Relaxed point defects in Nd4PdO7 (P-1)

Each is one defect in a periodic cell, named by the atoms that it adds and removes. Nearby atoms may have rearranged, and its site needn't be the most stable one. Unless it was free, the lattice is the bulk crystal's, which may come from another functional.

O in place of one Nd atom (Nd23O43Pd6, charge -2, atomic moments summing to 0.9 μB), loosely relaxed in r2SCAN:
72
Lattice="6.1837 -7.2951 -0.0205 5.2962 4.7327 -7.0923 9.4531 2.4701 7.1409" pbc="T T T"
O 10.076 -1.304 -6.507
Nd 10.762 0.912 -5.542
Nd 7.127 2.498 -5.151
O 12.282 -2.555 -5.121
O 8.461 0.541 -4.91
Nd 9.988 -2.866 -4.369
O 4.838 2.33 -4.178
O 11.789 2.522 -4.16
O 7.674 -1.911 -3.566
Pd 12.757 -1.315 -3.598
O 14.699 -1.937 -3.532
Pd 5.726 -1.311 -3.519
O 10.757 -0.746 -3.478
O 7.437 2.277 -2.776
Nd 15.46 0.251 -2.712
O 14.375 2.301 -2.717
Nd 8.489 0.193 -2.647
O 9.923 -3.339 -2.077
O 10.687 4.072 -2.072
Nd 12.128 2.205 -1.894
O 6.011 -0.238 -1.792
O 13.042 -0.212 -1.839
Nd 5.248 2.176 -1.801
Nd 8.421 4.002 -1.492
Nd 7.641 -3.384 -1.405
O 3.19 0.945 -1.308
O 10.13 1.101 -1.254
O 17.134 0.989 -1.207
Nd 3.982 -1.475 -0.964
Nd 10.99 -1.444 -1.046
Nd 11.76 5.849 -0.997
O 5.328 -3.346 -0.775
O 12.355 -3.308 -0.65
O 8.293 -5.792 -0.563
O 8.553 -1.286 -0.635
O 13.122 3.991 -0.593
O 15.471 -1.282 -0.518
Pd 6.323 -7.224 0.049
Pd 7.038 -0.069 0.007
Pd 13.958 -0.044 0.01
O 5.57 1.137 0.569
O 12.469 1.199 0.595
O 15.589 3.182 0.73
O 8.657 3.262 0.716
O 7.662 -3.713 0.822
Nd 10.008 1.366 1.018
Nd 16.951 1.269 1.09
O 10.792 -0.995 1.198
O 4.083 -1.715 1.315
O 17.802 -1.142 1.273
Nd 12.552 -4.132 1.557
Nd 13.356 3.167 1.599
O 7.995 0.196 1.807
Nd 15.781 -2.241 1.924
O 14.877 0.119 1.865
Nd 8.811 -2.168 1.976
O 11.068 3.181 2.153
O 10.48 -3.732 2.306
Nd 5.282 -0.226 2.639
Nd 12.428 -0.373 2.707
O 13.526 -2.382 2.838
O 10.186 0.638 3.539
Pd 8.228 1.214 3.57
O 6.279 1.793 3.635
O 13.205 1.728 3.668
O 16.084 -2.509 4.242
Nd 10.908 2.732 4.407
O 12.34 -0.789 5.012
Nd 13.832 -2.649 5.191
O 8.578 2.276 5.325
Nd 10.065 -0.766 5.639
O 11.035 1.197 6.648

O in place of one Nd atom (Nd23O43Pd6, charge -4, atomic moments summing to 0.9 μB), loosely relaxed in r2SCAN:
72
Lattice="6.1837 -7.2951 -0.0205 5.2962 4.7327 -7.0923 9.4531 2.4701 7.1409" pbc="T T T"
O 9.993 -1.216 -6.508
Nd 10.68 0.933 -5.572
O 12.22 -2.425 -5.306
Nd 7.148 2.601 -5.059
O 8.444 0.606 -4.875
Nd 9.926 -2.789 -4.432
O 4.838 2.443 -4.198
O 11.819 2.411 -4.193
O 8.111 4.778 -3.967
Pd 12.614 -1.402 -3.594
O 7.678 -1.875 -3.528
Pd 5.736 -1.234 -3.51
O 10.704 -0.672 -3.488
O 15.68 -1.128 -3.124
O 7.428 2.271 -2.715
Nd 8.493 0.253 -2.589
O 9.881 -3.259 -2.134
O 10.6 3.849 -2.017
Nd 12.213 2.119 -1.892
O 5.997 -0.188 -1.753
Nd 5.168 2.198 -1.834
O 12.904 -0.441 -1.736
Nd 8.32 4.312 -1.584
Nd 7.631 -3.352 -1.458
Nd 17.643 -1.307 -1.228
O 10.204 0.922 -1.193
O 17.234 1.035 -1.127
O 3.103 1.194 -1.139
Nd 3.975 -1.405 -0.991
Nd 10.926 -1.49 -0.932
O 5.366 -3.26 -0.773
O 12.344 -3.34 -0.681
O 13.092 4.084 -0.712
O 8.444 -1.3 -0.564
O 15.456 -1.333 -0.271
Pd 13.978 -0.021 -0.001
Pd 6.972 -0.072 0.071
O 12.528 1.315 0.564
O 5.432 1.099 0.674
O 8.603 3.256 0.674
O 15.564 3.256 0.729
O 7.658 -4.045 0.798
Nd 10.023 1.419 1.007
Nd 9.161 -5.733 1.119
Nd 16.903 1.324 1.056
O 17.819 -1.16 1.233
O 4.077 -1.623 1.273
O 10.806 -0.959 1.292
O 10.311 -3.839 1.431
Nd 13.289 3.389 1.468
Nd 12.559 -4.125 1.579
O 8.057 0.146 1.804
Nd 15.773 -2.249 1.915
O 14.882 0.173 1.896
Nd 8.819 -2.198 2.01
O 11.057 3.227 2.169
Nd 12.483 -0.269 2.703
O 13.494 -2.365 2.842
Nd 5.36 -0.272 2.794
O 6.556 1.722 3.522
O 10.395 0.69 3.557
Pd 8.408 1.181 3.555
O 13.244 1.857 3.658
O 9.057 -2.266 4.248
O 16.131 -2.476 4.295
Nd 11.011 2.791 4.477
O 12.406 -0.723 5.014
Nd 13.813 -2.624 5.208
O 8.582 2.353 5.239
Nd 10.088 -0.783 5.583
O 10.996 1.296 6.61
Pd 15.599 -4.768 7.09

O in place of one Pd atom (Nd24O43Pd5, charge -2), loosely relaxed in r2SCAN:
72
Lattice="6.1837 -7.2951 -0.0205 5.2962 4.7327 -7.0923 9.4531 2.4701 7.1409" pbc="T T T"
O 9.699 -1.031 -6.339
Nd 10.765 0.982 -5.528
Nd 7.171 2.544 -5.226
O 12.566 -2.358 -5.123
O 8.47 0.598 -4.899
Nd 10.203 -2.723 -4.646
O 4.903 2.424 -4.309
O 11.933 2.457 -4.149
O 7.583 -1.865 -3.576
O 14.807 -1.914 -3.603
O 10.895 -0.657 -3.553
Pd 12.85 -1.311 -3.482
O 7.451 2.313 -2.808
Nd 8.439 0.217 -2.662
Nd 15.512 0.248 -2.629
O 9.992 -3.111 -2.321
Nd 5.132 2.253 -1.962
O 10.733 4.03 -2.047
O 5.949 -0.122 -1.892
O 13.092 -0.153 -1.774
Nd 12.2 2.172 -1.847
Nd 7.762 -3.489 -1.581
Nd 8.445 3.979 -1.506
O 10.164 1.037 -1.265
O 2.864 1.661 -1.308
O 17.158 0.897 -1.171
Nd 10.988 -1.398 -1.1
Nd 4.081 -1.574 -1.015
Nd 11.924 5.896 -0.941
O 5.437 -3.402 -0.771
O 12.319 -3.331 -0.7
O 8.442 -1.306 -0.655
O 15.429 -1.29 -0.523
O 1.878 -1.232 -0.497
O 13.122 3.918 -0.547
Pd 6.905 -0.079 -0.083
O 19.789 0.419 -0.078
Pd 13.945 -0.056 0.067
O 5.332 1.107 0.536
O 12.446 1.179 0.657
O 8.623 3.204 0.688
O 15.568 3.237 0.713
O 7.792 -3.947 0.77
Nd 9.049 -5.833 0.982
Nd 10.013 1.347 1.02
Nd 16.808 1.302 1.112
O 10.834 -1.182 1.184
O 4.202 -1.658 1.34
O 17.786 -1.16 1.314
Nd 12.538 -4.138 1.497
O 7.903 0.1 1.648
Nd 13.31 3.193 1.638
Nd 15.786 -2.297 1.935
O 14.802 0.037 1.936
Nd 8.847 -2.19 1.961
O 10.255 -4.111 2.136
O 11.03 3.145 2.207
Nd 12.414 -0.422 2.735
Nd 5.487 -0.289 2.742
O 13.46 -2.487 2.834
O 10.233 0.523 3.373
Pd 8.253 1.066 3.417
Pd 15.108 1.193 3.612
O 6.334 1.792 3.597
O 13.13 1.754 3.739
O 16.02 -2.596 4.265
O 9.214 -2.401 4.339
Nd 10.914 2.684 4.56
O 12.372 -0.874 5.022
Nd 13.833 -2.719 5.225
O 8.765 1.728 5.153
Nd 10.033 -0.542 5.653

O in place of one Pd atom (Nd24O43Pd5, charge -4), loosely relaxed in r2SCAN:
72
Lattice="6.1837 -7.2951 -0.0205 5.2962 4.7327 -7.0923 9.4531 2.4701 7.1409" pbc="T T T"
O 9.85 -1.165 -6.545
Nd 10.776 0.764 -5.606
Nd 7.042 2.601 -5.313
O 12.585 -2.313 -5.127
O 8.507 0.734 -4.935
Nd 10.248 -2.853 -4.787
O 4.94 2.285 -4.115
O 7.596 -1.772 -3.577
O 14.802 -1.838 -3.551
O 10.883 -0.65 -3.565
Pd 12.841 -1.273 -3.473
Pd 5.664 -1.219 -3.535
O 7.468 2.376 -2.811
Nd 8.422 0.283 -2.699
Nd 15.552 0.261 -2.604
O 9.994 -3.103 -2.319
O 10.695 4.027 -2.093
Nd 12.132 2.071 -1.995
O 5.989 -0.089 -1.863
Nd 5.159 2.279 -1.892
O 13.045 -0.174 -1.731
Nd 7.793 -3.439 -1.583
Nd 8.453 4.027 -1.507
O 2.903 1.664 -1.29
O 17.224 0.834 -1.188
O 10.118 1.026 -1.241
Nd 10.945 -1.386 -1.096
Nd 4.061 -1.535 -1.034
O 5.441 -3.337 -0.754
O 13.019 3.673 -0.773
Nd 12.087 5.85 -0.815
O 12.323 -3.248 -0.674
O 1.86 -1.141 -0.661
O 8.449 -1.296 -0.628
O 15.385 -1.263 -0.502
Pd 6.944 -0.045 -0.042
Pd 13.924 -0.015 0.104
O 5.414 1.192 0.533
O 15.608 3.143 0.638
O 14.052 5.52 0.56
O 7.807 -4.003 0.736
O 12.413 1.182 0.722
O 8.603 3.219 0.694
Nd 9.122 -5.895 0.989
Nd 10.034 1.395 1.048
Nd 16.976 1.323 1.103
O 10.802 -1.151 1.228
O 3.955 -1.264 1.284
O 17.649 -1.062 1.345
Nd 12.52 -4.06 1.512
Nd 13.356 3.319 1.504
O 7.913 0.11 1.737
Nd 8.816 -2.216 1.941
Nd 15.733 -2.242 1.929
O 14.8 0.086 1.954
O 10.246 -4.109 2.113
O 11.045 3.238 2.159
Nd 5.467 -0.283 2.722
O 13.447 -2.426 2.845
O 6.553 -2.311 2.821
Nd 12.392 -0.365 2.787
O 10.182 0.668 3.446
Pd 8.198 1.246 3.437
O 6.26 1.831 3.532
O 13.13 1.767 3.765
O 16.049 -2.488 4.261
O 9.203 -2.421 4.264
Nd 10.947 2.764 4.51
O 12.342 -0.882 5.055
O 8.603 2.201 5.105
Nd 13.853 -2.698 5.271
Nd 9.944 -0.447 5.731

Nd in place of one O atom (Nd25O41Pd6, charge +1), loosely relaxed in r2SCAN:
72
Lattice="6.1837 -7.2951 -0.0205 5.2962 4.7327 -7.0923 9.4531 2.4701 7.1409" pbc="T T T"
Pd 11.544 -2.481 -7.014
O 9.985 -1.238 -6.537
Nd 10.712 0.889 -5.527
O 12.441 -2.387 -5.148
Nd 7.154 2.472 -5.134
O 8.438 0.496 -4.875
Nd 9.983 -2.748 -4.479
O 4.849 2.461 -4.324
O 11.856 2.416 -4.1
O 7.646 -1.97 -3.635
O 14.663 -1.907 -3.603
Pd 12.688 -1.292 -3.478
O 10.755 -0.656 -3.443
Nd 8.411 0.112 -2.653
O 7.443 2.244 -2.662
O 14.412 2.345 -2.666
Nd 15.322 0.276 -2.549
O 10.03 -3.161 -2.228
Nd 4.98 2.096 -2.066
O 10.656 4.083 -2.055
O 6.063 -0.2 -2
O 12.959 -0.196 -1.754
Nd 12.111 2.169 -1.836
Nd 7.786 -3.518 -1.471
Nd 8.39 4.097 -1.524
O 17.25 0.822 -1.435
O 2.816 1.656 -1.273
Nd 10.923 -1.443 -0.97
O 9.946 1.009 -1.045
Nd 11.87 5.856 -0.992
Nd 4.075 -1.423 -0.943
O 5.453 -3.263 -0.739
O 15.421 -1.244 -0.557
O 13.098 3.925 -0.611
O 12.277 -3.703 -0.518
O 8.704 -1.546 -0.376
O 1.707 -1.04 -0.4
Pd 6.755 -1.004 0.098
Pd 13.918 -0.067 0.06
Nd 7.202 1.499 0.314
O 5.057 0.615 0.363
O 15.648 3.265 0.629
O 12.476 1.187 0.679
O 8.667 3.309 0.735
O 7.718 -4.017 0.86
Nd 9.013 -5.854 1.026
Nd 16.936 1.305 0.967
O 17.799 -1.086 1.18
Nd 10.274 1.556 1.17
O 4.056 -1.77 1.397
O 11.054 -1.396 1.41
Nd 13.448 3.209 1.559
Nd 12.206 -3.403 1.759
O 14.917 0.15 1.784
Nd 8.76 -2.209 2.007
Nd 15.828 -2.151 1.961
O 11.179 3.341 2.199
O 10.113 -4.122 2.254
O 6.495 1.667 2.595
Nd 5.324 -0.377 2.71
Nd 12.536 -0.201 2.887
O 13.613 -2.21 2.98
Pd 8.334 1.011 3.139
O 10.366 0.64 3.45
Pd 15.175 1.244 3.517
O 13.241 1.946 3.759
O 16.05 -2.52 4.275
Nd 10.935 2.798 4.498
O 12.362 -0.753 5.132
Nd 13.908 -2.6 5.287
O 8.729 2.104 5.45
Nd 10.007 -0.516 5.596

Nd in place of one O atom (Nd25O41Pd6, charge +3), loosely relaxed in r2SCAN:
72
Lattice="6.1837 -7.2951 -0.0205 5.2962 4.7327 -7.0923 9.4531 2.4701 7.1409" pbc="T T T"
Pd 11.416 -2.597 -6.987
O 10 -1.31 -6.412
Nd 10.9 0.712 -5.488
Nd 7.099 2.359 -5.211
O 12.231 -2.593 -5.049
O 8.617 0.641 -4.953
Nd 9.918 -2.948 -4.324
O 4.781 2.203 -4.302
O 14.694 -1.669 -3.755
O 7.714 -1.879 -3.642
Pd 12.696 -1.285 -3.533
O 10.724 -0.81 -3.351
O 7.474 2.265 -2.878
Nd 8.534 0.232 -2.662
Nd 15.537 0.337 -2.622
O 10.653 4.083 -2.161
Nd 5.288 1.885 -2.128
O 9.794 -3.379 -2.01
Nd 12.115 2.257 -2.011
O 6.115 -0.44 -1.89
O 13.079 -0.079 -1.93
Nd 7.41 -2.971 -1.553
Nd 8.363 4.091 -1.615
O 3.249 1.013 -1.262
O 10.187 1.135 -1.278
O 17.192 0.986 -1.193
Nd 3.995 -1.536 -1.092
Nd 11.144 -1.092 -0.957
Nd 11.758 5.828 -0.996
O 15.47 -1.155 -0.754
O 12.34 -3.41 -0.746
O 5.346 -3.34 -0.585
O 13.072 3.861 -0.62
O 8.719 -1.146 -0.389
Pd 13.923 -0.097 -0.046
Pd 6.877 0.124 -0.007
Nd 10.136 -3.85 0.138
O 12.204 0.782 0.645
O 8.765 3.486 0.617
O 15.584 3.134 0.658
O 7.993 -3.979 0.822
O 5.089 1.538 0.829
Nd 2.619 0.777 0.924
Nd 9.955 1.6 0.998
Nd 17.01 1.293 1.06
O 3.802 -1.165 1.247
O 17.785 -1.095 1.236
O 10.933 -2.16 1.468
Nd 13.364 2.948 1.532
Nd 12.934 -4.126 1.574
O 14.839 0.077 1.733
O 7.78 0.681 1.765
Nd 15.891 -2.128 2.039
Nd 8.664 -1.564 2.088
O 11.099 3.216 2.178
Nd 5.373 -0.111 2.668
O 6.545 -2.159 2.779
Nd 12.38 -0.534 2.752
O 13.647 -2.444 2.946
O 10.135 0.474 3.281
Pd 15.14 1.116 3.49
O 12.377 -5.34 3.639
Pd 8.224 1.299 3.633
O 13.151 1.616 3.627
O 9.175 -2.364 4.22
O 16.217 -2.416 4.383
Nd 10.994 2.783 4.452
O 12.328 -0.839 5.054
Nd 13.878 -2.686 5.291
O 8.633 2.297 5.422
Nd 10.029 -0.692 5.632
O 11.016 1.308 6.672

Nd in place of one O atom (Nd25O41Pd6, charge +5), loosely relaxed in r2SCAN:
72
Lattice="6.1837 -7.2951 -0.0205 5.2962 4.7327 -7.0923 9.4531 2.4701 7.1409" pbc="T T T"
O 9.982 -1.338 -6.665
Nd 11.015 0.508 -5.614
O 12.366 -2.307 -5.329
Nd 7.16 2.577 -5.166
O 8.692 0.716 -5.139
Nd 9.977 -2.813 -4.566
O 4.841 2.481 -4.309
O 7.746 -1.954 -3.676
O 14.667 -1.902 -3.59
Pd 12.741 -1.286 -3.576
O 10.84 -0.618 -3.503
Pd 5.843 -1.336 -3.442
Nd 8.627 0.094 -2.981
O 7.438 2.105 -2.677
O 14.299 2.256 -2.716
Nd 15.43 0.206 -2.569
O 9.94 -3.001 -2.172
O 10.672 3.88 -2.157
Nd 4.921 2.325 -2.024
O 13.063 -0.26 -1.805
Nd 12.177 2.145 -1.802
Nd 7.75 -3.567 -1.649
O 6.482 -0.593 -1.575
Nd 8.396 4.111 -1.589
O 2.845 1.578 -1.368
O 17.111 0.984 -1.254
Nd 3.948 -1.407 -1.004
Nd 11.157 -1.412 -0.994
Nd 11.777 5.774 -1.007
O 9.713 0.543 -0.944
O 12.379 -3.444 -0.745
O 5.603 -2.981 -0.55
O 13.109 3.881 -0.627
O 15.46 -1.325 -0.495
Nd 7.342 1.271 -0.319
Pd 13.972 -0.057 0.054
Pd 6.648 -1.48 0.377
O 12.421 1.152 0.529
O 5.286 1.41 0.524
O 7.965 -3.865 0.655
O 8.576 3.045 0.661
O 15.623 3.247 0.746
Nd 9.154 -5.832 0.976
Nd 16.935 1.326 0.985
O 17.781 -1.16 1.217
O 3.704 -0.932 1.217
Nd 10.16 1.369 1.206
O 11.077 -1.518 1.318
Nd 12.27 -3.734 1.599
O 7.898 0.06 1.576
Nd 13.417 3.172 1.593
Nd 15.792 -2.261 1.891
O 14.876 0.189 1.895
Nd 8.953 -2.206 2.106
O 11.109 3.211 2.176
O 10.166 -4.136 2.308
O 6.511 -2.179 2.365
Nd 5.355 -0.168 2.655
Nd 12.554 -0.327 2.808
O 13.561 -2.344 2.873
O 10.199 0.494 3.444
Pd 8.206 1.083 3.488
O 6.314 1.805 3.576
O 13.343 1.844 3.807
O 16.01 -2.551 4.266
Nd 10.928 2.739 4.436
O 12.457 -0.79 5.093
Nd 13.794 -2.74 5.169
O 8.528 2.181 5.212
Nd 10.09 -0.766 5.648
O 10.993 1.271 6.504
Pd 9.459 2.453 7.057

Nd in place of one O atom (Nd25O41Pd6, charge +2, atomic moments summing to 0.9 μB), loosely relaxed in r2SCAN:
72
Lattice="6.1837 -7.2951 -0.0205 5.2962 4.7327 -7.0923 9.4531 2.4701 7.1409" pbc="T T T"
Pd 11.532 -2.472 -7.009
O 9.988 -1.226 -6.53
Nd 10.714 0.901 -5.543
O 12.438 -2.369 -5.145
Nd 7.138 2.476 -5.129
O 8.439 0.505 -4.901
Nd 9.984 -2.747 -4.478
O 4.841 2.457 -4.323
O 7.686 -1.983 -3.612
O 14.642 -1.894 -3.59
Pd 5.78 -1.257 -3.536
Pd 12.681 -1.276 -3.47
O 10.76 -0.624 -3.442
Nd 8.486 0.117 -2.694
O 14.39 2.335 -2.677
O 7.437 2.218 -2.619
Nd 15.308 0.281 -2.523
O 10.042 -3.16 -2.21
Nd 4.936 2.087 -2.077
O 10.64 4.098 -2.069
O 6.183 -0.248 -1.886
Nd 12.096 2.185 -1.882
O 12.947 -0.203 -1.72
Nd 7.788 -3.517 -1.485
Nd 8.376 4.13 -1.522
O 17.253 0.81 -1.445
O 2.797 1.648 -1.271
O 9.944 1.034 -1.047
Nd 11.88 5.851 -0.977
Nd 3.994 -1.448 -0.932
Nd 10.922 -1.438 -0.946
O 5.45 -3.243 -0.739
O 13.079 3.897 -0.615
O 12.272 -3.74 -0.513
O 15.421 -1.235 -0.521
O 8.643 -1.488 -0.381
O 1.677 -1.054 -0.393
Pd 6.656 -1.062 0.078
Pd 13.92 -0.049 0.093
Nd 7.239 1.491 0.145
O 5.061 0.576 0.33
O 15.639 3.265 0.633
O 12.465 1.182 0.69
O 8.637 3.299 0.739
O 7.741 -3.991 0.859
Nd 9.009 -5.843 1.026
Nd 16.937 1.309 0.953
O 17.802 -1.075 1.187
Nd 10.272 1.577 1.173
O 4.037 -1.755 1.412
O 11.067 -1.427 1.399
Nd 13.452 3.188 1.56
Nd 12.261 -3.449 1.771
O 14.926 0.202 1.834
Nd 8.824 -2.223 2.016
Nd 15.833 -2.142 1.964
O 11.182 3.347 2.214
O 10.143 -4.141 2.276
O 6.544 1.617 2.454
Nd 5.278 -0.319 2.707
O 6.586 -2.213 2.89
Nd 12.535 -0.203 2.891
O 13.626 -2.196 2.983
Pd 8.336 0.951 3.076
O 10.365 0.622 3.449
O 13.299 1.941 3.813
O 16.05 -2.514 4.28
Nd 10.906 2.794 4.499
O 12.34 -0.77 5.136
Nd 13.912 -2.603 5.291
O 8.712 2.128 5.455
Nd 9.99 -0.527 5.596

Nd in place of one O atom (Nd25O41Pd6, charge +4, atomic moments summing to 1 μB), loosely relaxed in r2SCAN:
72
Lattice="6.1837 -7.2951 -0.0205 5.2962 4.7327 -7.0923 9.4531 2.4701 7.1409" pbc="T T T"
O 10 -1.336 -6.593
Nd 10.979 0.581 -5.588
O 12.402 -2.338 -5.3
Nd 7.167 2.58 -5.167
O 8.665 0.718 -5.124
Nd 9.983 -2.815 -4.562
O 4.844 2.465 -4.308
O 7.717 -1.952 -3.679
O 14.678 -1.895 -3.605
Pd 12.747 -1.28 -3.578
Pd 5.805 -1.308 -3.496
O 10.826 -0.626 -3.501
Nd 8.592 0.073 -2.975
O 7.448 2.107 -2.655
O 14.377 2.282 -2.71
Nd 15.468 0.211 -2.585
O 9.942 -3.007 -2.179
O 10.658 3.904 -2.123
Nd 4.943 2.314 -2.016
Nd 12.205 2.174 -1.914
O 13.06 -0.221 -1.838
Nd 7.745 -3.585 -1.669
O 6.341 -0.53 -1.663
Nd 8.385 4.093 -1.59
O 2.85 1.605 -1.355
O 17.151 0.973 -1.243
Nd 3.977 -1.465 -1.019
Nd 11.16 -1.407 -1.001
Nd 11.782 5.793 -1.01
O 9.611 0.409 -0.887
O 12.359 -3.43 -0.741
O 5.481 -3.234 -0.698
O 13.113 3.895 -0.65
O 15.452 -1.315 -0.517
Nd 7.331 1.163 -0.268
Pd 13.961 -0.047 0.02
Pd 6.657 -1.613 0.267
O 12.406 1.149 0.502
O 5.277 1.406 0.555
O 8.559 3.025 0.619
O 7.932 -3.814 0.662
O 15.63 3.266 0.732
Nd 9.16 -5.829 0.985
Nd 16.935 1.327 0.978
O 17.775 -1.15 1.22
O 3.768 -0.985 1.218
Nd 10.161 1.381 1.198
O 11.078 -1.513 1.32
Nd 12.274 -3.741 1.599
Nd 13.412 3.17 1.559
O 7.942 0.176 1.737
Nd 15.787 -2.258 1.871
O 14.865 0.188 1.851
Nd 8.933 -2.171 2.116
O 11.113 3.229 2.152
O 10.151 -4.113 2.289
O 6.559 -2.259 2.665
Nd 5.427 -0.222 2.659
Nd 12.548 -0.337 2.786
O 13.572 -2.347 2.871
O 10.227 0.558 3.454
Pd 8.242 1.15 3.533
O 6.305 1.8 3.589
O 13.307 1.844 3.781
O 16.036 -2.559 4.215
Nd 10.958 2.747 4.431
O 12.403 -0.791 5.052
Nd 13.842 -2.682 5.206
O 8.548 2.234 5.278
Nd 10.086 -0.713 5.642
O 11.029 1.309 6.518
Pd 9.485 2.483 7.092

Nd in place of one Pd atom (Nd25O42Pd5, charge +1), loosely relaxed in r2SCAN:
72
Lattice="6.1837 -7.2951 -0.0205 5.2962 4.7327 -7.0923 9.4531 2.4701 7.1409" pbc="T T T"
O 9.91 -1.245 -6.718
Nd 10.895 0.572 -5.56
O 12.357 -2.271 -5.239
Nd 7.23 2.504 -5.08
O 8.613 0.646 -4.903
O 4.859 2.527 -4.343
O 11.789 2.33 -4.247
Nd 9.842 -2.809 -4.132
O 7.719 -1.871 -3.584
O 14.695 -1.911 -3.598
Pd 5.77 -1.267 -3.571
Pd 12.734 -1.36 -3.496
O 10.764 -0.785 -3.421
O 7.441 2.286 -2.768
Nd 15.417 0.25 -2.732
Nd 8.519 0.261 -2.61
O 10.673 3.928 -2.097
O 9.858 -3.318 -1.978
Nd 5.159 2.133 -1.854
Nd 12.15 2.119 -1.902
O 6.055 -0.202 -1.841
O 13.043 -0.236 -1.791
Nd 7.523 -3.258 -1.463
Nd 8.355 4.009 -1.482
O 16.9 1.371 -1.312
O 3.144 1.036 -1.234
O 10.189 1.011 -1.206
Nd 11.586 5.757 -1.149
Nd 3.979 -1.393 -1.047
Nd 10.983 -1.441 -0.952
O 12.329 -3.346 -0.66
O 5.329 -3.277 -0.639
O 8.495 -1.263 -0.558
O 15.497 -1.263 -0.563
O 13.3 4.26 -0.605
Pd 6.977 -0.038 0
Pd 13.998 -0.023 0.009
Nd 14.303 6.512 0.237
O 5.472 1.196 0.566
O 12.507 1.239 0.552
O 7.81 -4.049 0.686
O 8.646 3.256 0.706
O 15.644 3.239 0.779
Nd 9.169 -5.912 1.025
Nd 17.01 1.347 1.024
Nd 9.986 1.37 1.071
O 3.787 -1.079 1.242
O 17.974 -1.126 1.166
O 10.811 -1.109 1.287
Nd 12.562 -4.089 1.548
Nd 13.367 3.215 1.578
O 7.889 0.115 1.817
O 14.958 0.131 1.835
Nd 8.775 -2.212 1.898
Nd 15.825 -2.24 1.922
O 10.25 -4.074 2.096
O 11.084 3.195 2.146
Nd 12.51 -0.321 2.646
Nd 5.451 -0.363 2.657
O 13.557 -2.37 2.786
O 10.14 0.664 3.496
Pd 8.169 1.235 3.517
O 6.178 1.773 3.617
O 13.276 1.805 3.594
O 9.05 -2.462 4.244
O 16.126 -2.476 4.283
Nd 10.943 2.729 4.44
O 12.476 -0.705 4.899
Nd 13.837 -2.597 5.189
O 8.465 2.312 5.171
Nd 10.301 -1.015 5.569
O 10.979 1.157 6.477

Pd in place of one O atom (Nd24O41Pd7, charge +2), loosely relaxed in r2SCAN:
72
Lattice="6.1837 -7.2951 -0.0205 5.2962 4.7327 -7.0923 9.4531 2.4701 7.1409" pbc="T T T"
O 9.992 -1.315 -6.523
Nd 10.858 0.695 -5.519
O 12.333 -2.455 -5.229
Nd 7.085 2.462 -5.171
O 8.616 0.662 -4.958
Nd 9.969 -2.866 -4.408
O 4.817 2.361 -4.253
O 11.791 2.443 -4.247
O 14.717 -1.763 -3.701
O 7.704 -1.856 -3.572
Pd 12.73 -1.282 -3.572
O 10.773 -0.739 -3.49
O 7.42 2.334 -2.798
Nd 8.473 0.279 -2.655
Nd 15.511 0.241 -2.606
O 9.921 -3.229 -2.131
O 10.602 3.983 -2.061
O 5.999 -0.22 -1.851
Nd 5.136 2.12 -1.924
Nd 12.131 2.149 -1.911
O 13.058 -0.206 -1.846
Nd 7.649 -3.249 -1.524
Nd 8.345 4.063 -1.513
O 3.171 0.973 -1.342
O 10.17 1.029 -1.249
O 17.126 1.022 -1.203
Nd 4.008 -1.503 -1.075
Nd 10.969 -1.331 -1.032
Nd 11.742 5.784 -0.966
O 13.129 3.915 -0.676
O 5.428 -3.325 -0.643
O 8.427 -1.186 -0.572
O 15.466 -1.228 -0.635
O 12.194 -3.371 -0.467
Pd 6.879 -0.002 -0.006
Pd 13.965 -0.039 0.002
Pd 14.723 7.182 0.061
Pd 10.211 -3.717 0.424
O 5.337 1.174 0.634
O 12.453 1.159 0.573
O 8.691 3.293 0.639
O 15.603 3.166 0.722
O 8.155 -3.975 0.848
Nd 2.846 1.036 0.886
Nd 10.051 1.398 1.032
Nd 16.986 1.305 1.075
O 3.79 -1.179 1.241
O 17.768 -1.141 1.264
O 10.727 -0.976 1.264
Nd 12.844 -4.311 1.571
Nd 13.351 3.138 1.56
O 14.889 0.087 1.839
O 7.852 0.389 1.785
Nd 15.816 -2.222 1.969
Nd 8.689 -1.883 1.968
O 11.068 3.191 2.151
Nd 12.454 -0.427 2.688
Nd 5.352 -0.301 2.73
O 13.507 -2.478 2.849
O 10.103 0.636 3.539
Pd 8.174 1.232 3.629
Pd 15.184 1.156 3.568
O 13.211 1.668 3.599
O 6.17 1.793 3.674
O 9.202 -2.469 4.178
O 16.128 -2.485 4.302
Nd 10.958 2.728 4.418
O 12.382 -0.801 5.002
Nd 13.855 -2.647 5.24
O 8.502 2.292 5.335
Nd 10.101 -0.796 5.616
O 10.971 1.246 6.608
